Relaxed point defects in Mg4N2S (Fd-3m)

Each is one defect in a periodic cell, named by the atoms that it adds and removes. Nearby atoms may have rearranged, and its site needn't be the most stable one. Unless it was free, the lattice is the bulk crystal's, which may come from another functional.

La in place of one Mg atom (LaMg47N24S12, charge +1), loosely relaxed in r2SCAN+rVV10:
84
Lattice="-9.3569 -4.6785 4.6785 -4.6785 4.6785 9.3569 -4.6785 9.3569 -4.6785" pbc="T T T"
N -4.677 7.006 -2.321
N -7.032 9.341 -2.307
Mg -6.796 7.215 -2.123
Mg -11.439 4.426 -0.253
Mg -4.864 7.212 -0.203
Mg -6.802 9.133 -0.194
N -2.364 2.355 -0.01
N -9.335 4.688 0.019
N -6.975 7.01 0.007
Mg -4.459 2.112 0.23
Mg -7.169 4.884 0.209
Mg -9.05 6.801 0.18
S -13.29 5.434 0.742
S -8.167 1.188 1.198
S -8.165 10.534 1.156
Mg -11.91 2.132 2.123
Mg -2.544 2.119 2.135
Mg -9.039 4.865 2.127
Mg -7.144 6.809 2.128
Mg -4.464 0.192 2.16
N -6.962 4.691 2.333
La -11.686 7.03 2.345
N -9.282 7.039 2.345
N -4.662 2.332 2.359
Mg -9.592 -0.206 2.506
Mg -6.769 2.572 2.541
Mg -14.285 4.426 2.594
Mg -4.838 4.461 2.559
Mg -9.534 9.211 2.563
S -10.582 3.624 3.45
S -5.838 8.19 3.545
S -5.877 -1.2 3.597
Mg -9.63 -2.086 4.403
Mg -11.527 -0.206 4.441
Mg -4.885 2.56 4.481
Mg -6.769 4.494 4.467
Mg -9.526 7.277 4.509
Mg -11.469 9.214 4.494
N -7.042 2.381 4.648
N -9.377 0.03 4.656
N -14.013 4.688 4.697
N -4.647 4.672 4.683
N -11.688 7.037 4.749
N -9.361 9.387 4.67
Mg -7.27 0.308 4.815
Mg -9.191 2.208 4.842
Mg -7.233 9.589 4.884
Mg -9.137 11.56 4.894
Mg -11.904 4.867 4.993
Mg -13.852 6.8 4.982
S -8.201 5.83 5.832
S -12.835 1.188 5.866
S -12.875 10.534 5.867
Mg -9.217 0.307 6.764
Mg -7.276 2.192 6.756
Mg -4.452 4.887 6.844
Mg -9.149 9.589 6.799
Mg -13.823 4.883 6.862
Mg -11.905 6.81 6.888
N -7.035 0.064 6.999
N -9.384 2.381 6.991
N -16.339 9.341 7.001
N -7.029 9.367 7.003
N -11.699 4.691 7.07
N -14.025 7.01 7.057
Mg -16.155 7.215 7.236
Mg -6.833 7.227 7.2
Mg -14.227 9.134 7.23
Mg -11.491 2.572 7.263
Mg -9.565 4.495 7.265
S -5.898 3.469 8.136
S -10.435 -1.2 8.156
S -10.487 8.19 8.194
Mg -9.552 2.56 9.148
Mg -11.474 4.461 9.195
Mg -14.235 7.212 9.168
N -11.674 2.332 9.371
N -9.349 4.672 9.386
N -16.353 7.006 9.355
Mg -11.873 0.192 9.568
Mg -13.803 2.112 9.573
Mg -7.189 4.887 9.581
Mg -11.898 2.119 11.488
N -14.043 2.355 11.669

La in place of one Mg atom (LaMg47N24S12, charge -1, atomic moments summing to 0.8 μB), loosely relaxed in r2SCAN+rVV10:
84
Lattice="-9.3569 -4.6785 4.6785 -4.6785 4.6785 9.3569 -4.6785 9.3569 -4.6785" pbc="T T T"
N -4.7 6.977 -2.309
N -7.038 9.35 -2.287
Mg -6.831 7.202 -2.103
Mg -4.885 7.2 -0.199
Mg -6.838 9.125 -0.178
Mg -11.349 4.531 -0.145
N -2.344 2.395 0.01
N -9.187 4.593 -0.035
N -6.991 7.009 0.016
Mg -4.421 2.128 0.229
Mg -7.14 4.878 0.22
Mg -9.143 6.736 0.199
S -13.48 5.249 0.657
S -8.134 1.168 1.192
S -8.152 10.551 1.2
Mg -4.433 0.227 2.133
Mg -11.922 2.123 2.116
Mg -2.523 2.148 2.146
Mg -9.074 4.877 2.096
Mg -7.193 6.82 2.136
La -11.786 6.912 2.203
N -9.27 7.038 2.343
N -4.647 2.357 2.364
N -6.965 4.695 2.359
Mg -9.616 -0.17 2.5
Mg -9.585 9.161 2.521
Mg -6.768 2.578 2.553
Mg -14.317 4.388 2.608
Mg -4.848 4.474 2.6
S -10.603 3.629 3.45
S -5.803 -1.124 3.549
S -5.813 8.18 3.545
Mg -11.541 -0.162 4.416
Mg -9.582 7.25 4.439
Mg -11.494 9.157 4.416
Mg -9.546 -2.003 4.502
Mg -4.888 2.554 4.506
Mg -6.771 4.491 4.495
N -9.452 0.162 4.585
N -7.043 2.374 4.643
N -9.38 9.391 4.64
N -14.018 4.685 4.687
N -4.645 4.682 4.731
N -11.708 7.016 4.738
Mg -7.317 0.246 4.802
Mg -9.201 2.224 4.838
Mg -7.262 9.59 4.848
Mg -9.141 11.613 4.883
Mg -11.888 4.884 4.993
Mg -13.843 6.812 4.976
S -8.2 5.868 5.835
S -12.85 10.51 5.84
S -12.853 1.194 5.894
Mg -9.209 0.237 6.712
Mg -7.286 2.113 6.735
Mg -9.173 9.574 6.746
Mg -13.819 4.888 6.847
Mg -4.428 4.919 6.94
Mg -11.897 6.822 6.856
N -7.039 0.041 6.966
N -9.384 2.365 6.996
N -7.052 9.357 6.975
N -11.687 4.687 7.071
N -14.03 6.993 7.051
N -16.309 9.375 7.051
Mg -6.798 7.231 7.24
Mg -14.186 9.116 7.239
Mg -11.474 2.567 7.275
Mg -9.536 4.486 7.26
Mg -16.152 7.262 7.278
S -5.955 3.445 8.068
S -10.472 -1.163 8.209
S -10.46 8.175 8.188
Mg -9.524 2.559 9.146
Mg -11.439 4.463 9.19
Mg -14.208 7.197 9.162
N -11.659 2.342 9.395
N -9.307 4.686 9.373
N -16.332 7.016 9.37
Mg -11.877 0.212 9.633
Mg -13.792 2.122 9.619
Mg -7.095 4.922 9.594
Mg -11.872 2.153 11.542
N -14.022 2.385 11.705

La in place of one Mg atom (LaMg47N24S12, atomic moments summing to 0.4 μB), loosely relaxed in r2SCAN+rVV10:
84
Lattice="-9.3569 -4.6785 4.6785 -4.6785 4.6785 9.3569 -4.6785 9.3569 -4.6785" pbc="T T T"
N -4.682 7.001 -2.322
N -7.029 9.345 -2.308
Mg -6.802 7.218 -2.123
Mg -11.43 4.429 -0.249
Mg -4.872 7.208 -0.201
Mg -6.809 9.134 -0.192
N -2.362 2.359 -0.012
N -9.327 4.68 0.011
N -6.983 7.008 0.006
Mg -4.455 2.115 0.225
Mg -7.175 4.881 0.21
Mg -9.066 6.799 0.179
S -13.301 5.413 0.731
S -8.165 1.185 1.188
S -8.169 10.534 1.161
Mg -4.457 0.197 2.147
Mg -11.912 2.129 2.12
Mg -2.539 2.126 2.135
Mg -9.054 4.867 2.126
Mg -7.156 6.811 2.129
N -6.97 4.688 2.335
La -11.722 6.996 2.309
N -9.286 7.035 2.342
N -4.662 2.336 2.354
Mg -9.596 -0.198 2.505
Mg -6.774 2.566 2.543
Mg -14.282 4.429 2.602
Mg -4.845 4.462 2.564
Mg -9.548 9.2 2.555
S -10.575 3.599 3.457
S -5.837 8.187 3.544
S -5.856 -1.183 3.565
Mg -9.618 -2.074 4.415
Mg -11.527 -0.198 4.437
Mg -4.884 2.557 4.481
Mg -6.776 4.487 4.47
Mg -9.536 7.269 4.497
Mg -11.477 9.202 4.483
N -9.382 0.039 4.65
N -7.038 2.371 4.651
N -14.022 4.68 4.705
N -4.658 4.675 4.69
N -11.691 7.035 4.746
N -9.367 9.384 4.666
Mg -7.269 0.285 4.821
Mg -9.188 2.195 4.845
Mg -7.241 9.583 4.875
Mg -9.142 11.561 4.89
Mg -11.906 4.867 4.978
Mg -13.853 6.799 4.967
S -8.202 5.834 5.831
S -12.845 1.185 5.867
S -12.87 10.534 5.863
Mg -9.212 0.285 6.764
Mg -7.274 2.176 6.759
Mg -9.157 9.584 6.791
Mg -13.822 4.881 6.857
Mg -4.453 4.892 6.853
Mg -11.903 6.811 6.877
N -7.033 0.06 7
N -9.381 2.37 6.994
N -14.026 7.008 7.049
N -16.34 9.345 7.003
N -7.035 9.362 6.997
N -11.697 4.688 7.062
Mg -16.155 7.218 7.23
Mg -6.831 7.227 7.202
Mg -14.224 9.134 7.224
Mg -11.489 2.566 7.258
Mg -9.562 4.487 7.256
S -5.907 3.466 8.126
S -10.467 -1.184 8.177
S -10.487 8.187 8.195
Mg -9.551 2.557 9.149
Mg -11.468 4.462 9.187
Mg -14.233 7.208 9.16
N -16.354 7.001 9.35
N -11.678 2.336 9.37
N -9.342 4.674 9.375
Mg -11.886 0.197 9.576
Mg -13.807 2.115 9.577
Mg -7.179 4.892 9.579
Mg -11.897 2.126 11.494
N -14.044 2.359 11.671

La in place of one Mg atom (LaMg47N24S12, charge +1), relaxed in HSE06:
84
Lattice="-9.3569 -4.6785 4.6785 -4.6785 4.6785 9.3569 -4.6785 9.3569 -4.6785" pbc="T T T"
N -4.677 7.008 -2.32
N -7.034 9.34 -2.308
Mg -6.797 7.215 -2.122
Mg -11.438 4.424 -0.257
Mg -4.867 7.214 -0.202
Mg -6.804 9.134 -0.195
N -2.363 2.354 -0.011
N -9.335 4.689 0.015
N -6.977 7.011 0.007
Mg -4.458 2.111 0.23
Mg -7.17 4.884 0.209
Mg -9.051 6.801 0.176
S -13.27 5.45 0.762
S -8.165 1.186 1.197
S -8.167 10.532 1.159
Mg -11.908 2.134 2.124
Mg -2.547 2.117 2.133
Mg -9.04 4.864 2.124
Mg -7.158 6.809 2.126
Mg -4.465 0.193 2.158
N -6.965 4.691 2.331
N -9.297 7.033 2.34
N -4.662 2.332 2.358
La -11.67 7.051 2.362
Mg -9.589 -0.207 2.509
Mg -6.77 2.572 2.543
Mg -14.289 4.424 2.594
Mg -4.842 4.46 2.559
Mg -9.536 9.21 2.57
S -10.58 3.623 3.453
S -5.843 8.188 3.543
S -5.88 -1.198 3.591
Mg -9.631 -2.087 4.402
Mg -11.524 -0.207 4.443
Mg -4.884 2.561 4.479
Mg -6.768 4.492 4.465
Mg -9.526 7.28 4.507
Mg -11.462 9.212 4.495
N -9.374 0.029 4.659
N -7.04 2.38 4.652
N -14.017 4.689 4.697
N -4.647 4.672 4.683
N -11.692 7.033 4.735
N -9.357 9.388 4.675
Mg -7.268 0.309 4.816
Mg -9.187 2.206 4.846
Mg -7.23 9.592 4.888
Mg -9.134 11.559 4.898
Mg -11.908 4.864 4.992
Mg -13.856 6.801 4.981
S -8.199 5.828 5.833
S -12.835 1.186 5.868
S -12.873 10.532 5.865
Mg -9.216 0.309 6.765
Mg -7.272 2.182 6.76
Mg -4.451 4.888 6.843
Mg -9.145 9.592 6.802
Mg -13.824 4.884 6.861
Mg -11.906 6.809 6.874
N -7.035 0.054 6.998
N -9.381 2.38 6.993
N -16.34 9.34 6.998
N -7.025 9.368 7.007
N -11.701 4.691 7.068
N -14.026 7.011 7.055
Mg -16.154 7.215 7.235
Mg -6.832 7.23 7.201
Mg -14.228 9.135 7.228
Mg -11.489 2.572 7.263
Mg -9.568 4.492 7.265
S -5.896 3.47 8.137
S -10.441 -1.198 8.152
S -10.489 8.188 8.189
Mg -9.554 2.561 9.149
Mg -11.473 4.46 9.191
Mg -14.234 7.214 9.166
N -11.675 2.332 9.37
N -9.349 4.672 9.385
N -16.352 7.007 9.355
Mg -11.874 0.193 9.568
Mg -13.803 2.111 9.574
Mg -7.19 4.888 9.582
Mg -11.9 2.117 11.486
N -14.043 2.354 11.67

La in place of one Mg atom (LaMg47N24S12, atomic moments summing to 0.3 μB), loosely relaxed in HSE06:
84
Lattice="-9.3569 -4.6785 4.6785 -4.6785 4.6785 9.3569 -4.6785 9.3569 -4.6785" pbc="T T T"
N -4.685 7 -2.321
N -7.031 9.345 -2.311
Mg -6.805 7.216 -2.123
Mg -11.43 4.422 -0.257
Mg -4.874 7.208 -0.201
Mg -6.811 9.134 -0.194
N -2.36 2.36 -0.012
N -9.329 4.68 0.008
N -6.983 7.009 0.005
Mg -4.454 2.117 0.224
Mg -7.178 4.882 0.211
Mg -9.064 6.8 0.174
S -13.29 5.416 0.743
S -8.163 1.183 1.187
S -8.172 10.53 1.164
Mg -4.456 0.2 2.143
Mg -11.913 2.129 2.12
Mg -2.54 2.126 2.133
Mg -9.056 4.865 2.124
Mg -7.166 6.811 2.127
N -6.974 4.687 2.336
La -11.685 7.025 2.347
N -9.293 7.031 2.334
N -4.662 2.337 2.352
Mg -9.593 -0.195 2.51
Mg -6.775 2.565 2.546
Mg -14.289 4.422 2.601
Mg -4.85 4.463 2.564
Mg -9.552 9.194 2.561
S -10.573 3.595 3.459
S -5.839 8.188 3.54
S -5.856 -1.183 3.558
Mg -9.615 -2.068 4.417
Mg -11.523 -0.195 4.439
Mg -4.883 2.559 4.479
Mg -6.776 4.486 4.47
Mg -9.542 7.268 4.491
Mg -11.472 9.195 4.48
N -9.383 0.046 4.65
N -7.034 2.37 4.654
N -14.024 4.68 4.703
N -4.659 4.677 4.689
N -11.699 7.031 4.739
N -9.363 9.38 4.67
Mg -7.267 0.284 4.823
Mg -9.182 2.19 4.85
Mg -7.24 9.583 4.878
Mg -9.14 11.554 4.892
Mg -11.908 4.865 4.976
Mg -13.858 6.8 4.968
S -8.2 5.836 5.832
S -12.845 1.183 5.87
S -12.869 10.53 5.86
Mg -9.209 0.284 6.766
Mg -7.268 2.167 6.764
Mg -9.154 9.583 6.793
Mg -13.821 4.881 6.854
Mg -4.454 4.896 6.85
Mg -11.905 6.811 6.867
N -7.033 0.055 7
N -9.378 2.37 6.999
N -14.027 7.009 7.049
N -16.343 9.344 7.001
N -7.033 9.362 6.999
N -11.697 4.687 7.058
Mg -16.155 7.216 7.227
Mg -6.827 7.231 7.206
Mg -14.226 9.134 7.222
Mg -11.486 2.565 7.257
Mg -9.562 4.486 7.256
S -5.9 3.473 8.133
S -10.474 -1.183 8.176
S -10.492 8.187 8.194
Mg -9.553 2.559 9.15
Mg -11.468 4.463 9.182
Mg -14.233 7.208 9.158
N -16.354 7 9.348
N -11.68 2.337 9.37
N -9.343 4.677 9.373
Mg -11.889 0.2 9.576
Mg -13.809 2.117 9.578
Mg -7.182 4.896 9.579
Mg -11.9 2.126 11.492
N -14.044 2.36 11.672

La in place of one Mg atom (LaMg47N24S12, charge -1, atomic moments summing to 0.7 μB), loosely relaxed in HSE06:
84
Lattice="-9.3569 -4.6785 4.6785 -4.6785 4.6785 9.3569 -4.6785 9.3569 -4.6785" pbc="T T T"
N -4.698 6.98 -2.304
N -7.035 9.349 -2.286
Mg -6.826 7.205 -2.102
Mg -11.362 4.516 -0.16
Mg -4.885 7.199 -0.193
Mg -6.832 9.127 -0.18
N -2.341 2.392 0.01
N -9.205 4.608 -0.032
N -6.991 7.009 0.014
Mg -4.419 2.125 0.226
Mg -7.145 4.878 0.221
Mg -9.128 6.748 0.193
S -13.461 5.249 0.656
S -8.14 1.176 1.191
S -8.152 10.547 1.199
Mg -4.429 0.225 2.129
Mg -11.921 2.121 2.115
Mg -2.519 2.146 2.148
Mg -9.073 4.877 2.098
Mg -7.195 6.819 2.134
La -11.802 6.926 2.235
N -9.285 7.037 2.336
N -4.645 2.356 2.362
N -6.965 4.695 2.356
Mg -9.614 -0.174 2.501
Mg -9.588 9.164 2.524
Mg -6.765 2.576 2.554
Mg -14.306 4.397 2.618
Mg -4.846 4.474 2.596
S -10.6 3.628 3.447
S -5.799 -1.124 3.541
S -5.822 8.177 3.545
Mg -11.536 -0.168 4.417
Mg -9.578 7.253 4.442
Mg -11.491 9.165 4.421
Mg -9.542 -2.005 4.499
Mg -4.884 2.554 4.503
Mg -6.773 4.489 4.494
N -9.449 0.161 4.586
N -7.039 2.37 4.645
N -9.378 9.389 4.644
N -14.021 4.677 4.704
N -4.648 4.682 4.725
N -11.708 7.021 4.743
Mg -7.315 0.245 4.805
Mg -9.198 2.224 4.839
Mg -7.261 9.585 4.853
Mg -9.138 11.613 4.891
Mg -11.899 4.884 4.99
Mg -13.849 6.802 4.973
S -8.2 5.866 5.834
S -12.85 10.511 5.846
S -12.85 1.191 5.888
Mg -9.211 0.244 6.712
Mg -7.284 2.119 6.736
Mg -9.171 9.576 6.751
Mg -13.82 4.884 6.859
Mg -4.428 4.92 6.934
Mg -11.897 6.819 6.862
N -7.04 0.046 6.972
N -9.383 2.366 6.997
N -14.029 6.994 7.045
N -16.312 9.371 7.036
N -7.05 9.356 6.978
N -11.688 4.688 7.069
Mg -6.798 7.229 7.239
Mg -14.193 9.118 7.237
Mg -11.474 2.566 7.272
Mg -9.537 4.486 7.259
Mg -16.155 7.259 7.276
S -5.945 3.444 8.077
S -10.471 -1.16 8.208
S -10.463 8.178 8.19
Mg -9.526 2.56 9.146
Mg -11.441 4.464 9.189
Mg -14.211 7.202 9.156
N -11.66 2.345 9.391
N -9.309 4.686 9.369
N -16.333 7.006 9.367
Mg -11.879 0.212 9.621
Mg -13.792 2.121 9.614
Mg -7.092 4.921 9.597
Mg -11.874 2.149 11.537
N -14.023 2.383 11.7
